Relaxed crystal structures

ScIr2Ga7 (I4/mmm), relaxed in r2SCAN:
{"group": "I4/mmm", "cell": {"a": 4.153, "c": 19.749}, "sites": [["Sc", "2a", 0, 0, 0], ["Ir", "4e", 0, 0, 0.1696], ["Ga", "2b", 0, 0, 0.5], ["Ga", "4d", 0, 0.5, 0.25], ["Ga", "8g", 0, 0.5, 0.1023]]}

SrPdGa3 (Cmcm), relaxed in r2SCAN:
{"group": "Cmcm", "cell": {"a": 6.431, "b": 10.451, "c": 5.991}, "sites": [["Sr", "4c", 0, 0.2351, 0.25], ["Pd", "4c", 0, 0.9011, 0.25], ["Ga", "4c", 0, 0.6599, 0.25], ["Ga", "8e", 0.2804, 0, 0]]}

Hf2TcGa2 (P4/mbm), relaxed in r2SCAN:
{"group": "P4/mbm", "cell": {"a": 6.803, "c": 3.692}, "sites": [["Hf", "4g", 0.1766, 0.6766, 0], ["Tc", "2b", 0, 0, 0.5], ["Ga", "4h", 0.3725, 0.8725, 0.5]]}

Hf2TcGa2 (Pbam), relaxed in r2SCAN:
{"group": "Pbam", "cell": {"a": 6.936, "b": 6.675, "c": 3.706}, "sites": [["Hf", "4g", 0.1548, 0.6985, 0], ["Tc", "2b", 0, 0, 0.5], ["Ga", "4h", 0.3663, 0.8777, 0.5]]}

CeRhGa3 (Cmcm), relaxed in r2SCAN:
{"group": "Cmcm", "cell": {"a": 6.389, "b": 10.261, "c": 5.793}, "sites": [["Ce", "4c", 0, 0.2303, 0.25], ["Rh", "4c", 0, 0.9035, 0.25], ["Ga", "4c", 0, 0.6661, 0.25], ["Ga", "8e", 0.2804, 0, 0]]}

Ta3Ga2 (P4/mbm), relaxed in r2SCAN:
{"group": "P4/mbm", "cell": {"a": 6.854, "c": 3.495}, "sites": [["Ta", "2a", 0, 0, 0], ["Ta", "4h", 0.1753, 0.6753, 0.5], ["Ga", "4g", 0.3744, 0.8744, 0]]}

Ti4CuGa5 (P4/m), relaxed in r2SCAN:
{"group": "P4/m", "cell": {"a": 6.222, "c": 3.893}, "sites": [["Ti", "4j", 0.1964, 0.3845, 0], ["Cu", "1a", 0, 0, 0], ["Ga", "1d", 0.5, 0.5, 0.5], ["Ga", "4k", 0.0975, 0.7016, 0.5]]}

Ti4CuGa5 (P4/mmm), relaxed in r2SCAN:
{"group": "P4/mmm", "cell": {"a": 2.807, "c": 18.998}, "sites": [["Cu", "1a", 0, 0, 0], ["Ga", "2h", 0.5, 0.5, 0.0882], ["Ti", "2g", 0, 0, 0.1889], ["Ga", "2h", 0.5, 0.5, 0.2931], ["Ti", "2g", 0, 0, 0.3962], ["Ga", "1d", 0.5, 0.5, 0.5]]}

TiCuGa2 (P4/mmm), relaxed in r2SCAN:
{"group": "P4/mmm", "cell": {"a": 2.849, "c": 7.038}, "sites": [["Cu", "1a", 0, 0, 0], ["Ti", "1b", 0, 0, 0.5], ["Ga", "2h", 0.5, 0.5, 0.2302]]}

SrPdGa3 (Cmcm), relaxed in LDA:
{"group": "Cmcm", "cell": {"a": 6.303, "b": 10.254, "c": 5.876}, "sites": [["Sr", "4c", 0, 0.2348, 0.25], ["Pd", "4c", 0, 0.902, 0.25], ["Ga", "4c", 0, 0.6619, 0.25], ["Ga", "8e", 0.2814, 0, 0]]}
